Tetragonal Sr2LaAgF8 from first principles

Sr2LaAgF8 was built from Ca2LaAgF8 (I4/mmm; itself a constructed crystal) by replacing Ca by Sr.

Our DFT code relaxed the cell in r2SCAN, with our DFT code's soft PAW datasets, plane waves to 500 eV, Gaussian smearing of 0.02 eV. That geometry also served for the hybrid HSE06 (VASP). A copy was also relaxed with PBEsol (our DFT code).

Computing times, on virtual CPUs of a shared AMD EPYC server
Method | k-points | One run
r2SCAN (our DFT code) | 6×6×6 | 37 s on 1 CPU
PBEsol (our DFT code) | 6×6×6 | 35 s on 1 CPU
TASK (VASP) | 6×6×6 | not given
HSE06 (VASP) | 3×3×3 | not given
RS-DDH (our DFT code) | 3×3×3 | 48 s on 1 CPU
HSE06+BSE (VASP) | 5×5×5 | not given
One run is the wall time to compute the 12-atom cell from scratch, at fixed geometry with those k-points, plus any analysis of its bands, orbitals and charges, which differs between methods. One run of RS-DDH (our DFT code) leaves out the run for its permittivity. The time of a method with +BSE in its name includes its semilocal bands and screening, but not the run whose gap it borrows.

The crystal is tetragonal (I4/mmm). Its primitive cell in POSCAR format:
Sr2LaAgF8
1.0
-2.8962 2.8962 5.7562
2.8962 -2.8962 5.7562
2.8962 2.8962 -5.7562
F Sr Ag La
8 2 1 1
Direct
0.6136 0.6136 0.4779
0.3864 0.3864 0.5221
0.6136 0.1357 0
0.3864 0.8643 0
0.1357 0.1357 0.5221
0.8643 0.8643 0.4779
0.1357 0.6136 0
0.8643 0.3864 0
0.75 0.25 0.5
0.25 0.75 0.5
0 0 0
0.5 0.5 0

At 0 K, r2SCAN finds no imaginary vibration at the zone centre.

Band gap (eV): r2SCAN gives 3.98, HSE06 gives 5.51, PBEsol gives 3.38
Formation energy (eV/atom): r2SCAN gives −3.793, PBEsol gives −3.490
Volume per atom (Å³): r2SCAN gives 16.09, PBEsol gives 15.82
Mean static permittivity: r2SCAN gives 7.9, PBEsol gives 8.8
Bulk modulus (GPa): PBEsol gives 73

In r2SCAN the gap is indirect; the valence edge is mainly Ag d; the conduction edge is mainly Ag s and Sr s. The hybrid RS-DDH in our DFT code disagrees on the band gap, giving 7.92 eV.